Relaxed structures from a DFT study of an adatom of Bi on free-standing monolayer 1T-ZrS2

They can include metastable forms and reference structures, such as a clean host or a free molecule. Learned potentials proposed many of the starting structures, and made any amorphous part.

A slab (BiS72Zr36, net moment 3 μB), relaxed in HSE06:
109
Lattice="22.0655 0 0 -11.0328 19.1093 0 0 0 19" pbc="T T F"
S 1.879 1.084 6.787
S 16.506 1.084 6.788
S 20.225 1.081 6.785
S 0.015 4.252 6.837
S 18.37 4.252 6.837
S 5.517 13.782 6.838
S 9.192 13.753 6.789
S 12.868 13.782 6.836
S -7.343 16.995 6.836
S 3.662 16.995 6.838
S 7.336 16.973 6.786
S 11.048 16.974 6.786
S 5.524 1.07 6.866
S 9.193 1.068 6.876
S 12.862 1.07 6.868
S 3.689 4.248 6.867
S 7.359 4.248 6.886
S 11.027 4.248 6.887
S 14.697 4.248 6.868
S -1.84 7.431 6.852
S 1.845 7.43 6.862
S 5.522 7.426 6.876
S 9.193 7.424 6.887
S 12.864 7.426 6.876
S 16.54 7.429 6.863
S -3.68 10.614 6.862
S 0 10.614 6.862
S 3.68 10.608 6.863
S 7.358 10.602 6.868
S 11.028 10.602 6.868
S 14.705 10.608 6.862
S -5.516 13.798 6.851
S -1.84 13.801 6.862
S 1.836 13.799 6.852
S -3.675 16.991 6.861
S -0.004 16.991 6.862
Zr 18.334 0.029 8.15
Zr 0.051 0.029 8.15
Zr 20.226 3.18 8.239
Zr 5.518 15.924 8.24
Zr 9.192 15.862 8.153
Zr 12.868 15.924 8.238
Zr 3.685 -0.002 8.287
Zr 7.355 -0.002 8.301
Zr 11.03 -0.002 8.302
Zr 14.7 -0.002 8.289
Zr 1.842 3.191 8.288
Zr 5.517 3.184 8.309
Zr 9.193 3.183 8.323
Zr 12.869 3.184 8.31
Zr 16.544 3.191 8.289
Zr -3.677 6.366 8.283
Zr -0.003 6.366 8.283
Zr 3.677 6.369 8.302
Zr 7.354 6.368 8.323
Zr 11.031 6.368 8.324
Zr 14.709 6.369 8.303
Zr -1.84 9.552 8.293
Zr 1.838 9.553 8.297
Zr 5.514 9.552 8.303
Zr 9.193 9.551 8.31
Zr 12.871 9.552 8.302
Zr 16.547 9.553 8.297
Zr -7.358 12.74 8.282
Zr -3.68 12.738 8.292
Zr 0 12.738 8.293
Zr 3.677 12.74 8.283
Zr 7.35 12.73 8.289
Zr 11.036 12.731 8.288
Zr -5.52 15.923 8.281
Zr -1.84 15.924 8.296
Zr 1.84 15.922 8.283
S 9.192 18.048 9.645
S -0.012 2.088 9.672
S 3.664 2.114 9.728
S 7.349 2.115 9.746
S 11.036 2.115 9.747
S 14.722 2.114 9.729
S 18.398 2.087 9.673
S -1.84 5.287 9.704
S 1.829 5.299 9.729
S 5.508 5.306 9.747
S 12.878 5.306 9.748
S 16.556 5.299 9.729
S -3.677 8.486 9.724
S -0.003 8.486 9.723
S 3.673 8.493 9.736
S 7.351 8.498 9.747
S 11.035 8.499 9.747
S 14.713 8.494 9.736
S -5.522 11.681 9.723
S -1.84 11.676 9.726
S 1.841 11.68 9.724
S 5.517 11.687 9.73
S 9.193 11.691 9.729
S 12.868 11.687 9.729
S -7.373 14.871 9.703
S -3.685 14.863 9.723
S 0.004 14.863 9.723
S 3.693 14.871 9.705
S 7.377 14.887 9.674
S 11.009 14.887 9.673
S -5.528 18.043 9.728
S -1.84 18.042 9.735
S 1.848 18.043 9.729
S -9.23 18.054 9.672
S 5.55 18.054 9.673
S 9.193 5.306 9.759
Bi 9.177 18.068 12.215

A slab (BiS72Zr36, net moment 1 μB), relaxed in HSE06:
109
Lattice="22.0655 0 0 -11.0328 19.1093 0 0 0 19" pbc="T T F"
S 1.901 1.098 6.813
S 16.494 1.099 6.82
S 20.229 1.068 6.816
S 9.198 13.736 6.821
S 7.359 16.988 6.824
S 11.038 16.985 6.818
S 5.535 1.077 6.903
S 9.199 1.075 6.911
S 12.862 1.078 6.908
S 0.021 4.257 6.865
S 3.7 4.255 6.903
S 7.366 4.253 6.928
S 11.032 4.253 6.931
S 14.696 4.255 6.908
S 18.372 4.257 6.869
S -1.835 7.437 6.88
S 1.853 7.434 6.896
S 5.53 7.429 6.911
S 9.199 7.427 6.931
S 12.867 7.428 6.914
S 16.542 7.434 6.899
S -3.675 10.618 6.894
S 0.006 10.618 6.894
S 3.687 10.611 6.897
S 7.364 10.601 6.908
S 11.033 10.6 6.908
S 14.709 10.61 6.898
S -5.51 13.802 6.879
S -1.834 13.806 6.894
S 1.841 13.803 6.881
S 5.524 13.786 6.871
S 12.872 13.783 6.869
S -7.336 17 6.865
S -3.668 16.997 6.896
S 0 16.998 6.898
S 3.667 17.001 6.871
Zr 0.09 0.052 8.158
Zr 18.303 0.055 8.163
Zr 9.199 15.824 8.167
Zr 3.71 0.002 8.323
Zr 7.365 0.004 8.339
Zr 11.029 0.004 8.343
Zr 14.685 0.002 8.33
Zr -1.835 3.192 8.261
Zr 1.857 3.212 8.323
Zr 16.539 3.214 8.33
Zr -3.671 6.376 8.313
Zr 0.003 6.375 8.311
Zr 3.686 6.377 8.34
Zr 14.71 6.378 8.344
Zr -5.512 9.558 8.33
Zr -1.834 9.558 8.325
Zr 1.843 9.557 8.329
Zr 5.518 9.55 8.342
Zr 12.878 9.55 8.343
Zr -7.348 12.742 8.312
Zr -3.673 12.742 8.325
Zr 0.004 12.742 8.325
Zr 3.679 12.742 8.314
Zr 7.344 12.717 8.33
Zr 11.052 12.716 8.33
Zr -9.187 15.925 8.262
Zr -5.511 15.925 8.311
Zr -1.835 15.927 8.329
Zr 1.841 15.924 8.314
Zr 5.517 15.925 8.269
Zr 5.526 3.191 8.353
Zr 9.197 3.19 8.368
Zr 12.869 3.191 8.358
Zr 7.361 6.371 8.368
Zr 11.034 6.371 8.37
Zr 9.198 9.549 8.357
S -0.006 2.088 9.693
S 18.404 2.089 9.697
S -1.834 5.286 9.732
S -7.372 14.878 9.732
S 3.702 14.877 9.736
S 7.386 14.891 9.7
S 11.012 14.893 9.699
S -9.227 18.061 9.694
S 5.557 18.061 9.699
S 9.199 18.052 9.651
S 3.67 2.119 9.763
S 7.354 2.117 9.789
S 11.039 2.117 9.792
S 14.725 2.12 9.769
S 1.832 5.305 9.768
S 5.51 5.311 9.789
S 9.197 5.31 9.808
S 12.885 5.312 9.793
S 16.565 5.307 9.772
S -3.67 8.49 9.757
S 0.002 8.489 9.756
S 3.674 8.499 9.773
S 7.353 8.502 9.791
S 11.042 8.503 9.792
S 14.722 8.5 9.776
S -5.516 11.686 9.757
S -1.835 11.681 9.762
S 1.846 11.685 9.757
S 5.518 11.691 9.772
S 9.198 11.693 9.769
S 12.878 11.692 9.772
S -3.681 14.867 9.756
S 0.01 14.866 9.757
S -5.523 18.043 9.768
S -1.836 18.042 9.773
S 1.851 18.043 9.772
Bi 9.26 18.107 12.187

A slab (BiS72Zr36, charge -1), relaxed in r2SCAN+rVV10:
109
Lattice="22.0701 0 0 -11.035 19.1132 0 0 0 19" pbc="T T F"
S 9.181 1.035 7.198
S 12.89 1.058 7.231
S 7.368 4.244 7.16
S 3.684 4.253 7.211
S 11.065 4.261 7.201
S 5.516 7.455 7.172
S 9.237 7.467 7.19
S 3.643 10.618 7.228
S 7.381 10.653 7.227
S 1.809 13.78 7.248
S -0.028 16.964 7.232
S 5.468 1.011 7.283
S 14.758 4.264 7.329
S 1.758 7.409 7.313
S 12.935 7.46 7.298
S -0.05 10.585 7.334
S 11.081 10.674 7.315
S -1.873 13.773 7.314
S 5.526 13.822 7.26
S -3.721 16.953 7.305
S 3.687 16.989 7.267
S 16.61 1.056 7.376
S 16.63 7.407 7.441
S -3.671 10.594 7.405
S 14.751 10.637 7.386
S -5.528 13.804 7.393
S 9.234 13.862 7.378
S 12.886 13.871 7.443
S -7.397 16.984 7.448
S 7.397 17.043 7.41
S 1.736 0.969 7.534
S -1.857 7.387 7.484
S -0.149 4.184 7.576
S 11.051 17.136 7.64
S 18.558 4.179 7.652
S 20.316 1.115 7.819
Zr 11.022 0.002 8.645
Zr 5.538 3.189 8.646
Zr 9.21 3.191 8.6
Zr 7.365 6.378 8.579
Zr 5.529 9.568 8.624
Zr 7.353 0.002 8.691
Zr 14.68 0.003 8.733
Zr 1.885 3.203 8.675
Zr 12.892 3.182 8.686
Zr 3.69 6.383 8.655
Zr 11.041 6.372 8.651
Zr 1.84 9.546 8.726
Zr 9.198 9.568 8.666
Zr -0.006 12.731 8.736
Zr 3.678 12.732 8.675
Zr 7.365 12.77 8.72
Zr -1.846 15.922 8.719
Zr 1.832 15.92 8.66
Zr 5.506 15.912 8.746
Zr 16.585 3.2 8.814
Zr 14.718 6.371 8.794
Zr -5.504 9.547 8.848
Zr 12.879 9.563 8.769
Zr -3.679 12.736 8.817
Zr -7.354 12.753 8.844
Zr 11.035 12.757 8.824
Zr -5.527 15.942 8.835
Zr 3.673 0.035 8.858
Zr 0.028 6.327 8.896
Zr -1.829 9.529 8.868
Zr 9.22 15.967 8.888
Zr 7.282 19.096 8.913
Zr 18.412 6.332 8.976
Zr -9.203 15.958 8.956
Zr -0.009 0.042 9.354
Zr 20.26 3.079 9.439
S 11.002 2.12 10.08
S 7.395 2.151 10.08
S 5.57 5.333 10.06
S 9.185 5.31 10.051
S 12.826 5.296 10.148
S 3.727 8.508 10.103
S 7.355 8.479 10.064
S 11.004 8.474 10.132
S 5.498 11.654 10.109
S 3.635 14.844 10.133
S 0.01 14.875 10.145
S 1.79 18.033 10.118
S -1.823 18.067 10.124
S 14.611 2.093 10.18
S 3.811 2.196 10.187
S 1.983 5.383 10.201
S 14.686 8.489 10.244
S 9.164 11.645 10.175
S -1.81 11.709 10.244
S 1.86 11.686 10.15
S 7.266 14.799 10.217
S -3.638 14.879 10.228
S 5.386 17.991 10.24
S -5.441 18.079 10.234
S 16.485 5.299 10.31
S -3.679 8.532 10.338
S 0.061 8.534 10.267
S -5.505 11.685 10.278
S 12.866 11.657 10.252
S -7.31 14.85 10.322
S 11.018 14.824 10.34
S 18.04 2.03 10.483
S 0.485 2.464 10.549
S -1.801 5.408 10.513
S 8.903 17.825 10.528
S -9.048 18.029 10.483
Bi 20.851 1.097 11.84

A slab (BiS72Zr36, charge -1), relaxed in r2SCAN+rVV10:
109
Lattice="22.0701 0 0 -11.035 19.1132 0 0 0 19" pbc="T T F"
S 1.827 7.42 7.242
S 5.501 7.4 7.213
S 9.188 7.387 7.181
S 12.877 7.406 7.193
S 16.563 7.426 7.221
S 7.339 10.615 7.169
S 11.043 10.616 7.162
S -3.673 10.66 7.227
S 0.004 10.66 7.238
S 3.662 10.654 7.219
S 14.727 10.65 7.198
S 9.196 13.8 7.217
S 7.332 4.181 7.3
S 11.042 4.184 7.285
S 14.72 4.203 7.316
S -1.836 7.428 7.252
S -5.51 13.861 7.309
S -1.832 13.851 7.312
S 1.843 13.866 7.33
S 5.5 13.889 7.312
S 12.893 13.874 7.29
S 5.465 1.016 7.435
S 9.198 1.019 7.377
S 12.935 1.007 7.431
S -0.027 4.184 7.393
S 3.647 4.185 7.359
S 18.424 4.202 7.361
S -3.686 16.998 7.392
S 0.023 16.995 7.401
S -7.373 17.025 7.45
S 3.71 17.027 7.48
S 11.064 17.124 7.537
S 1.721 0.971 7.632
S 16.695 0.951 7.642
S 7.339 17.15 7.576
S 20.227 0.959 7.812
Zr 11.037 6.368 8.64
Zr 5.513 9.543 8.615
Zr 9.193 9.549 8.577
Zr 12.876 9.543 8.6
Zr -1.837 9.567 8.648
Zr 16.544 9.567 8.64
Zr 0.008 6.39 8.727
Zr 3.658 6.35 8.701
Zr 7.347 6.366 8.652
Zr 14.726 6.357 8.675
Zr 18.372 6.398 8.718
Zr 1.847 9.563 8.661
Zr -7.36 12.745 8.697
Zr 3.688 12.749 8.722
Zr 7.352 12.73 8.657
Zr 11.041 12.725 8.653
Zr -3.677 12.752 8.719
Zr 0.006 12.753 8.731
Zr 9.203 15.884 8.683
Zr 16.556 3.149 8.8
Zr 5.505 3.179 8.808
Zr 9.193 3.18 8.756
Zr 12.876 3.183 8.78
Zr -5.534 15.929 8.838
Zr -1.834 15.933 8.816
Zr -3.687 19.107 8.839
Zr 0.014 19.108 8.84
Zr 1.818 3.144 8.872
Zr -1.862 3.259 8.897
Zr 1.867 15.934 8.864
Zr 5.569 15.928 8.895
Zr 12.841 15.914 8.863
Zr 14.755 0.004 8.968
Zr -7.385 19.106 8.954
Zr 18.497 0.031 9.433
Zr 10.995 19.103 9.35
S 11.027 8.502 10.047
S 9.197 5.347 10.119
S 12.861 5.358 10.136
S -3.685 8.544 10.107
S -0.002 8.542 10.117
S 3.689 8.523 10.094
S 7.367 8.502 10.056
S 14.701 8.524 10.074
S 5.528 11.631 10.099
S 9.199 11.623 10.063
S 12.87 11.633 10.085
S -5.521 11.657 10.124
S -1.841 11.665 10.139
S 1.844 11.658 10.142
S 7.372 2.147 10.241
S 11.026 2.154 10.232
S 1.851 5.423 10.199
S 5.53 5.356 10.158
S 16.529 5.414 10.167
S -1.851 5.453 10.223
S 7.362 14.708 10.205
S 11.039 14.718 10.195
S -7.342 14.788 10.239
S -3.668 14.825 10.229
S -0.009 14.827 10.24
S 3.706 2.165 10.328
S 14.688 2.191 10.298
S 3.673 14.794 10.264
S -5.48 18.024 10.32
S -1.836 18.043 10.274
S 1.807 18.037 10.331
S 0.05 2.492 10.513
S 18.296 2.478 10.47
S -9.102 17.941 10.482
S 5.45 17.974 10.508
S 9.142 17.47 10.552
Bi 20.516 0.52 11.838

A slab (BiS72Zr36, charge -1, net moment 2 μB), relaxed in r2SCAN+rVV10:
109
Lattice="22.0701 0 0 -11.035 19.1132 0 0 0 19" pbc="T T F"
S 12.881 1.067 7.046
S -1.835 7.423 7.047
S 16.553 7.425 7.042
S -3.68 10.617 7.028
S 0 10.616 7.027
S 3.682 10.618 7.04
S 14.704 10.617 7.048
S -5.532 13.815 7.048
S -1.843 13.809 7.019
S 1.842 13.808 7.027
S 5.525 13.811 7.05
S 0.001 16.995 7.031
S 3.69 16.994 7.048
S 5.525 1.094 7.069
S 9.194 1.073 7.054
S 16.574 1.059 7.085
S 0.001 4.232 7.084
S 3.679 4.237 7.1
S 7.347 4.245 7.085
S 14.727 4.24 7.065
S 18.407 4.232 7.085
S 11.035 4.251 7.06
S 1.839 7.425 7.052
S 5.522 7.428 7.062
S 9.197 7.432 7.062
S 12.871 7.432 7.057
S 7.363 10.618 7.059
S 11.033 10.63 7.08
S 9.206 13.811 7.095
S 12.851 13.785 7.064
S -7.39 17.011 7.113
S -3.693 17 7.05
S 7.371 16.999 7.082
S 20.329 1.007 7.247
S 1.744 1.013 7.256
S 11.031 17.1 7.254
Zr 11.044 0.006 8.477
Zr 18.407 0.007 8.549
Zr 3.74 0.067 8.485
Zr 1.838 3.193 8.549
Zr 9.199 3.191 8.507
Zr 12.876 3.187 8.495
Zr 16.556 3.185 8.531
Zr 20.233 3.171 8.55
Zr -3.669 6.365 8.497
Zr -0.005 6.365 8.51
Zr 3.67 6.379 8.506
Zr 7.359 6.38 8.512
Zr 11.036 6.372 8.51
Zr 14.714 6.371 8.492
Zr 16.553 9.548 8.472
Zr -1.842 9.557 8.473
Zr 1.836 9.559 8.478
Zr 5.515 9.56 8.491
Zr 9.191 9.552 8.508
Zr 12.873 9.553 8.502
Zr -7.344 12.729 8.509
Zr -3.681 12.746 8.463
Zr -0.002 12.745 8.463
Zr 3.676 12.746 8.477
Zr 7.347 12.748 8.502
Zr 12.848 15.843 8.482
Zr -5.525 15.934 8.515
Zr -1.842 15.931 8.465
Zr 1.839 15.932 8.475
Zr 5.522 15.937 8.509
Zr 9.19 15.927 8.544
Zr -3.659 19.111 8.515
Zr 3.689 19.111 8.499
Zr 5.527 3.215 8.572
Zr 11.015 12.721 8.565
Zr -0.003 0.003 8.958
S 11.039 2.119 9.938
S 14.701 2.121 9.949
S 12.877 5.31 9.945
S 16.55 5.324 9.947
S -3.679 8.51 9.923
S -0.006 8.515 9.925
S 3.668 8.514 9.936
S 14.721 8.497 9.933
S -5.504 11.675 9.927
S -1.842 11.688 9.908
S 1.828 11.689 9.916
S 5.498 11.683 9.934
S -3.67 14.862 9.921
S -0.007 14.866 9.909
S 3.66 14.863 9.925
S -1.827 18.043 9.932
S 1.828 18.046 9.926
S 3.694 2.125 10.007
S 7.374 2.124 9.967
S 18.367 2.139 10.001
S 5.513 5.338 9.978
S 9.196 5.314 9.955
S -1.848 5.351 9.968
S 1.84 5.351 9.97
S 7.344 8.505 9.95
S 11.033 8.496 9.952
S 9.171 11.673 9.973
S 12.884 11.668 9.961
S -7.346 14.835 9.952
S 7.323 14.846 9.966
S 11.042 14.853 10.002
S 5.479 18.04 9.968
S -5.485 18.058 9.955
S 0.003 2.32 10.104
S -8.971 17.921 10.101
S 9.028 17.951 10.102
Bi -10.432 18.763 11.981

A slab (BiS72Zr36, charge -1), relaxed in r2SCAN+rVV10:
109
Lattice="22.0701 0 0 -11.035 19.1132 0 0 0 19" pbc="T T F"
S 5.549 1.098 7.138
S 3.723 4.271 7.113
S 1.829 7.424 7.137
S 5.541 7.436 7.144
S -0.017 10.611 7.149
S 3.678 10.612 7.135
S 1.827 13.8 7.14
S 5.521 13.794 7.141
S 3.671 16.995 7.143
S 7.351 16.989 7.149
S 9.202 1.071 7.159
S 12.881 1.076 7.162
S 16.561 1.079 7.19
S -0.029 4.224 7.184
S 18.413 4.23 7.228
S 7.378 4.259 7.159
S 11.057 4.262 7.181
S 14.743 4.252 7.218
S -1.852 7.414 7.19
S 9.222 7.441 7.18
S 12.894 7.441 7.224
S 16.561 7.422 7.217
S -3.694 10.616 7.193
S 7.379 10.611 7.164
S 11.055 10.629 7.235
S 14.705 10.63 7.236
S -5.547 13.812 7.23
S -1.861 13.802 7.164
S 9.22 13.78 7.2
S 12.855 13.804 7.247
S -3.704 16.986 7.186
S -0.012 16.991 7.151
S 1.763 1.008 7.262
S 20.28 1.041 7.29
S -7.409 16.991 7.263
S 11.043 17.043 7.288
Zr 3.757 0.075 8.542
Zr 1.913 3.206 8.507
Zr 7.388 0.001 8.622
Zr 11.048 0.003 8.597
Zr 5.552 3.215 8.631
Zr 9.212 3.187 8.609
Zr 12.884 3.177 8.631
Zr 0.014 6.338 8.609
Zr 3.685 6.384 8.579
Zr 7.372 6.372 8.599
Zr 11.047 6.361 8.646
Zr -1.832 9.54 8.613
Zr 1.834 9.544 8.575
Zr 9.195 9.543 8.637
Zr 16.558 9.54 8.65
Zr 5.521 9.554 8.578
Zr -3.675 12.739 8.628
Zr -0.003 12.737 8.592
Zr 3.668 12.734 8.576
Zr 7.34 12.74 8.604
Zr -1.837 15.929 8.604
Zr 1.837 15.927 8.585
Zr 5.509 15.92 8.584
Zr 9.172 15.911 8.606
Zr 3.682 19.106 8.607
Zr 7.341 19.096 8.634
Zr 16.555 3.165 8.683
Zr 20.19 3.175 8.684
Zr -3.664 6.36 8.669
Zr 14.724 6.355 8.671
Zr 12.878 9.54 8.682
Zr -7.339 12.724 8.706
Zr 11.012 12.713 8.714
Zr 12.836 15.85 8.661
Zr -5.518 15.94 8.678
Zr 10.963 19.077 8.866
S 3.698 2.139 10.042
S 1.876 5.301 10.025
S 0.016 8.486 10.041
S 3.677 8.493 10.024
S 1.837 11.668 10.024
S 5.498 11.668 10.031
S 3.667 14.848 10.023
S 0.001 14.855 10.035
S 1.833 18.031 10.041
S 7.375 2.125 10.061
S 11.037 2.106 10.06
S 14.703 2.09 10.089
S 18.388 2.092 10.135
S -1.817 5.305 10.112
S 5.52 5.322 10.051
S 9.192 5.301 10.065
S 12.874 5.29 10.097
S 16.563 5.296 10.115
S -3.659 8.494 10.089
S 7.341 8.488 10.054
S 11.023 8.481 10.101
S 14.729 8.485 10.113
S -5.497 11.671 10.11
S -1.829 11.673 10.051
S 9.158 11.667 10.098
S 12.873 11.667 10.132
S 7.322 14.843 10.054
S -7.36 14.866 10.124
S -3.665 14.864 10.078
S 11.007 14.86 10.129
S 9.053 17.946 10.125
S -1.827 18.044 10.055
S 5.488 18.015 10.06
S -5.499 18.086 10.061
S 0.141 2.254 10.181
S -9.037 18.064 10.219
Bi 0.641 0.331 11.887

A slab (BiS72Zr36, charge -1), relaxed in HSE06:
109
Lattice="22.0655 0 0 -11.0328 19.1093 0 0 0 19" pbc="T T F"
S 7.365 4.239 7.137
S 5.513 7.45 7.141
S 9.176 1.032 7.18
S 12.89 1.058 7.211
S 3.677 4.246 7.198
S 11.065 4.258 7.178
S 9.237 7.463 7.16
S 3.639 10.616 7.195
S 7.381 10.652 7.192
S 1.805 13.78 7.219
S 5.526 13.823 7.228
S -0.032 16.962 7.212
S 3.688 16.99 7.242
S 5.46 1.006 7.277
S 14.762 4.262 7.318
S 1.752 7.404 7.294
S 12.938 7.459 7.278
S -0.056 10.583 7.313
S 11.085 10.675 7.29
S -1.878 13.772 7.299
S -3.726 16.95 7.297
S 16.618 1.057 7.374
S 16.633 7.406 7.435
S -3.671 10.594 7.395
S 14.753 10.64 7.375
S -5.528 13.806 7.388
S 9.236 13.866 7.356
S 12.888 13.878 7.439
S 7.4 17.049 7.399
S -1.857 7.383 7.479
S -7.4 16.984 7.455
S 1.725 0.964 7.553
S -0.156 4.179 7.586
S 18.561 4.176 7.664
S 11.052 17.149 7.66
S 20.321 1.119 7.845
Zr 7.364 6.378 8.543
Zr 11.022 0.002 8.617
Zr 5.537 3.188 8.622
Zr 9.21 3.191 8.571
Zr 3.687 6.383 8.623
Zr 11.04 6.371 8.618
Zr 5.528 9.568 8.579
Zr 9.197 9.567 8.626
Zr 3.677 12.731 8.633
Zr 1.833 15.919 8.626
Zr 7.352 0.002 8.673
Zr 14.681 0.004 8.704
Zr 1.879 3.2 8.666
Zr 12.894 3.182 8.66
Zr 1.839 9.546 8.692
Zr 12.877 9.562 8.742
Zr -0.005 12.73 8.706
Zr 7.366 12.771 8.68
Zr -1.845 15.919 8.698
Zr 5.507 15.91 8.712
Zr 16.589 3.199 8.809
Zr 14.717 6.371 8.771
Zr -5.503 9.546 8.832
Zr -1.828 9.529 8.849
Zr -3.678 12.735 8.802
Zr -7.352 12.752 8.832
Zr 11.033 12.755 8.795
Zr -5.525 15.94 8.828
Zr 3.671 0.037 8.858
Zr 0.027 6.327 8.885
Zr 9.221 15.972 8.872
Zr 7.287 19.09 8.919
Zr -3.656 6.332 8.972
Zr -9.203 15.957 8.96
Zr -0.022 0.053 9.399
Zr 20.259 3.081 9.458
S 10.999 2.121 10.043
S 7.397 2.155 10.049
S 5.571 5.337 10.021
S 9.183 5.313 10.01
S 7.353 8.481 10.016
S 12.82 5.297 10.113
S 3.73 8.51 10.058
S 10.999 8.473 10.091
S 9.158 11.641 10.131
S 1.864 11.686 10.107
S 5.497 11.651 10.057
S 3.635 14.838 10.088
S 0.015 14.872 10.109
S 1.791 18.028 10.08
S -1.818 18.065 10.094
S 14.602 2.091 10.151
S 3.816 2.204 10.166
S 1.99 5.386 10.174
S 0.068 8.541 10.237
S 14.679 8.488 10.215
S -1.804 11.71 10.215
S 12.859 11.653 10.222
S 7.26 14.789 10.178
S -3.632 14.877 10.206
S 5.378 17.979 10.211
S -5.434 18.078 10.217
S 16.477 5.303 10.291
S -3.677 8.537 10.318
S -5.503 11.683 10.257
S -7.305 14.844 10.308
S 11.012 14.813 10.317
S 18.026 2.024 10.474
S 0.497 2.458 10.542
S -1.795 5.425 10.503
S 8.899 17.812 10.513
S -9.037 18.024 10.484
Bi 20.84 1.181 11.863

A slab (BiS72Zr36, charge -1), relaxed in HSE06:
109
Lattice="22.0655 0 0 -11.0328 19.1093 0 0 0 19" pbc="T T F"
S 5.512 1.09 7.13
S 9.183 1.069 7.121
S 12.88 1.073 7.117
S 7.347 4.246 7.122
S -0.04 4.259 7.099
S 3.694 4.268 7.085
S 11.043 4.252 7.127
S -1.851 7.431 7.13
S 1.821 7.44 7.08
S 5.529 7.439 7.086
S 9.206 7.434 7.116
S 12.887 7.434 7.147
S -3.69 10.622 7.135
S -0.02 10.622 7.1
S 3.671 10.621 7.08
S 7.367 10.616 7.102
S -1.862 13.81 7.113
S 1.825 13.81 7.087
S 5.517 13.807 7.089
S 9.212 13.797 7.146
S -3.71 16.995 7.147
S -0.015 16.998 7.104
S 3.675 17.003 7.102
S 7.357 17.006 7.126
S 16.583 1.069 7.159
S 14.746 4.243 7.157
S 18.437 4.234 7.188
S 16.56 7.426 7.151
S 11.044 10.63 7.157
S 14.707 10.627 7.163
S -5.541 13.819 7.166
S 12.853 13.807 7.184
S -7.404 17.002 7.225
S 1.745 0.996 7.27
S 20.307 1.031 7.308
S 11.04 17.073 7.289
Zr 11.04 0.02 8.544
Zr 1.814 3.2 8.512
Zr 0.004 6.335 8.544
Zr 3.655 6.367 8.502
Zr 7.347 6.367 8.529
Zr 1.83 9.547 8.519
Zr 5.508 9.552 8.514
Zr -0.005 12.742 8.53
Zr 3.668 12.741 8.513
Zr 7.34 12.747 8.532
Zr -1.843 15.936 8.544
Zr 1.839 15.936 8.527
Zr 5.517 15.933 8.532
Zr 7.364 0.015 8.589
Zr 14.726 0.012 8.562
Zr 18.402 0.006 8.633
Zr 3.718 0.083 8.552
Zr 5.475 3.219 8.597
Zr 9.182 3.194 8.554
Zr 12.893 3.187 8.564
Zr 16.609 3.175 8.615
Zr -3.639 6.337 8.587
Zr 11.039 6.36 8.562
Zr 14.734 6.354 8.58
Zr -5.506 9.534 8.578
Zr -1.836 9.542 8.561
Zr 9.187 9.545 8.553
Zr 12.875 9.541 8.586
Zr -7.343 12.727 8.62
Zr -3.68 12.741 8.564
Zr 11.011 12.722 8.632
Zr -5.527 15.94 8.622
Zr 9.179 15.931 8.568
Zr 12.832 15.868 8.601
Zr -1.781 3.157 8.685
Zr 10.995 19.097 8.945
S 3.673 8.505 9.947
S 3.672 2.142 10.028
S 7.363 2.14 10.002
S 11.034 2.122 9.985
S 14.703 2.112 10.011
S 1.859 5.341 9.976
S 5.502 5.342 9.987
S 9.184 5.317 9.987
S 12.872 5.305 10.006
S 16.56 5.311 10.033
S -3.665 8.504 10.009
S 0.013 8.505 9.973
S 7.338 8.496 9.971
S 11.02 8.488 10.002
S 14.717 8.489 10.018
S -5.501 11.675 10.022
S -1.831 11.689 9.983
S 1.836 11.684 9.953
S 5.497 11.677 9.954
S 9.156 11.667 10.007
S 12.869 11.663 10.037
S -7.353 14.847 10.048
S 7.315 14.839 9.988
S -3.664 14.866 10.007
S -0.001 14.867 9.964
S 3.663 14.857 9.954
S 1.831 18.042 9.974
S 5.477 18.018 10.01
S -5.493 18.075 10.022
S -1.827 18.05 9.99
S 18.378 2.108 10.097
S -1.816 5.348 10.065
S 11.009 14.844 10.061
S 9.041 17.928 10.117
S 0.151 2.299 10.168
S -9.017 17.981 10.201
Bi 0.662 0.194 11.92
